Relaxed structures from a DFT study of Ti on C's site in C (Fd-3m)

They can include metastable forms, forms that only their symmetry keeps from distorting, and reference structures, such as a clean host or a free molecule. Many lattices were held, and may come from another functional. Learned potentials proposed many of the starting structures, and made any amorphous part.

A supercell with the defect (215 C and 1 Ti atoms), relaxed in r2SCAN:
216
Lattice="0 0 10.6793 0 -10.6793 0 10.6793 0 0" pbc="T T T"
C 2.069 -4.739 0.181
C 0.439 -10.242 0.442
C 4.005 -10.234 0.445
C 7.563 -10.233 0.445
C 2.217 -8.468 0.445
C 9.337 -8.461 0.443
C 0.436 -6.68 0.44
C 4.025 -6.695 0.424
C 7.564 -6.675 0.445
C 5.798 -4.886 0.445
C 9.34 -4.895 0.437
C 0.416 -3.086 0.424
C 4.01 -3.106 0.44
C 7.572 -3.108 0.442
C 2.225 -1.33 0.436
C 5.791 -1.328 0.443
C 9.337 -1.328 0.44
C 5.785 -8.455 0.455
C 3.113 -9.35 1.337
C 10.211 -9.37 1.335
C 6.675 -9.345 1.336
C 1.287 -7.634 1.346
C 4.889 -7.558 1.34
C 8.451 -7.569 1.334
C 6.681 -5.783 1.337
C 10.227 -5.794 1.325
C 1.298 -3.968 1.279
C 4.964 -3.957 1.346
C 8.458 -4.004 1.332
C 3.124 -2.217 1.325
C 6.7 -2.201 1.335
C 10.223 -2.213 1.326
C 1.334 -0.448 1.332
C 4.899 -0.441 1.334
C 8.452 -0.443 1.334
Ti 2.834 -5.503 1.616
C 2.224 -10.243 2.226
C 5.789 -10.235 2.227
C 9.335 -10.247 2.223
C 0.402 -8.505 2.222
C 4.005 -8.468 2.233
C 7.565 -8.459 2.227
C 5.798 -6.674 2.233
C 9.34 -6.683 2.225
C 0.437 -4.913 2.207
C 7.573 -4.893 2.226
C 2.243 -3.107 2.206
C 5.835 -3.071 2.222
C 9.348 -3.116 2.219
C 0.446 -1.339 2.219
C 4.013 -1.33 2.225
C 7.577 -1.325 2.223
C 2.069 -6.938 2.381
C 4.268 -4.739 2.381
C 1.326 -9.369 3.123
C 4.897 -9.35 3.118
C 8.451 -9.351 3.117
C 6.681 -7.567 3.118
C 10.217 -7.583 3.118
C 8.458 -5.788 3.116
C 6.699 -3.996 3.123
C 10.241 -4.011 3.109
C 1.341 -2.231 3.109
C 4.914 -2.208 3.118
C 8.463 -2.224 3.115
C 10.233 -0.453 3.115
C 3.118 -0.448 3.115
C 6.681 -0.442 3.117
C 3.103 -7.634 3.163
C 1.299 -5.841 3.151
C 4.964 -5.773 3.163
C 3.171 -3.969 3.151
C 0.442 -10.249 4.008
C 4.008 -10.242 4.011
C 7.566 -10.235 4.007
C 2.228 -8.505 4.048
C 5.787 -8.457 4.007
C 9.337 -8.465 4.009
C 0.416 -6.695 4.034
C 4.01 -6.68 4.014
C 7.572 -6.678 4.011
C 2.243 -4.913 4.013
C 5.835 -4.898 4.048
C 9.348 -4.9 4.004
C 0.453 -3.123 3.997
C 4.026 -3.086 4.033
C 7.579 -3.112 4.008
C 2.231 -1.339 4.004
C 5.795 -1.328 4.009
C 9.349 -1.339 4.003
C 3.115 -9.37 4.918
C 10.232 -9.352 4.897
C 6.675 -9.345 4.898
C 1.332 -7.584 4.912
C 4.899 -7.568 4.9
C 8.453 -7.57 4.899
C 3.124 -5.794 4.902
C 6.7 -5.784 4.918
C 10.223 -5.794 4.906
C 1.341 -4.011 4.888
C 4.914 -4.002 4.912
C 8.463 -4.005 4.896
C 3.124 -2.213 4.906
C 6.683 -2.223 4.897
C 10.239 -2.229 4.89
C 1.335 -0.454 4.896
C 4.9 -0.444 4.899
C 8.457 -0.447 4.895
C 2.226 -10.247 5.794
C 5.787 -10.233 5.788
C 9.344 -10.238 5.785
C 0.44 -8.465 5.792
C 4.007 -8.461 5.792
C 7.563 -8.457 5.788
C 2.225 -6.683 5.79
C 5.791 -6.676 5.792
C 9.337 -6.679 5.792
C 0.446 -4.9 5.781
C 4.013 -4.895 5.79
C 7.577 -4.896 5.794
C 2.231 -3.116 5.781
C 5.795 -3.11 5.792
C 9.349 -3.116 5.78
C 0.446 -1.339 5.78
C 4.01 -1.328 5.792
C 7.568 -1.334 5.785
C 1.333 -9.351 6.678
C 4.896 -9.344 6.68
C 8.453 -9.346 6.676
C 3.116 -7.569 6.678
C 6.674 -7.566 6.68
C 10.23 -7.57 6.676
C 1.334 -5.788 6.671
C 4.899 -5.785 6.678
C 8.452 -5.786 6.677
C 3.118 -4.004 6.671
C 6.681 -4.003 6.678
C 10.233 -4.005 6.666
C 1.335 -2.224 6.666
C 4.9 -2.22 6.676
C 8.457 -2.224 6.672
C 3.116 -0.443 6.677
C 6.676 -0.443 6.676
C 10.234 -0.447 6.672
C 0.443 -10.235 7.563
C 4.004 -10.233 7.566
C 7.563 -10.233 7.566
C 2.223 -8.459 7.564
C 5.783 -8.453 7.57
C 9.341 -8.457 7.566
C 0.439 -6.678 7.557
C 4.005 -6.675 7.565
C 7.563 -6.674 7.566
C 2.224 -4.893 7.556
C 5.789 -4.893 7.564
C 9.335 -4.896 7.552
C 0.442 -3.112 7.55
C 4.008 -3.108 7.557
C 7.566 -3.113 7.563
C 2.226 -1.326 7.551
C 5.787 -1.331 7.566
C 9.344 -1.334 7.561
C 1.331 -7.567 8.448
C 3.113 -5.783 8.448
C 10.211 -5.784 8.429
C 1.326 -3.996 8.43
C 4.897 -4.001 8.449
C 8.451 -4.003 8.448
C 3.115 -2.201 8.429
C 10.232 -2.223 8.446
C 1.333 -0.442 8.448
C 3.114 -9.345 8.454
C 6.672 -9.342 8.457
C 10.231 -9.345 8.454
C 4.891 -7.561 8.46
C 8.449 -7.566 8.455
C 6.675 -5.783 8.454
C 6.675 -2.221 8.454
C 4.896 -0.439 8.455
C 8.453 -0.443 8.453
C 2.223 -10.235 9.34
C 5.783 -10.229 9.346
C 9.341 -10.233 9.342
C 0.443 -8.457 9.342
C 3.995 -8.455 9.344
C 7.559 -8.453 9.346
C 2.217 -6.674 9.331
C 5.785 -6.665 9.344
C 9.337 -6.676 9.338
C 0.402 -4.898 9.294
C 4.004 -4.886 9.331
C 7.565 -4.893 9.34
C 2.228 -3.071 9.294
C 5.787 -3.113 9.342
C 9.337 -3.11 9.334
C 0.44 -1.328 9.334
C 4.007 -1.328 9.338
C 7.563 -1.331 9.342
C 1.331 -9.35 10.232
C 4.891 -9.339 10.238
C 8.449 -9.344 10.233
C 3.11 -7.558 10.24
C 6.669 -7.561 10.238
C 10.229 -7.568 10.23
C 1.287 -5.773 10.165
C 4.889 -5.779 10.24
C 8.451 -5.785 10.23
C 3.103 -3.956 10.165
C 6.681 -4.001 10.232
C 10.217 -4.001 10.215
C 1.332 -2.208 10.215
C 4.899 -2.219 10.23
C 8.453 -2.22 10.229
C 3.116 -0.441 10.23
C 6.674 -0.439 10.233
C 10.229 -0.444 10.229
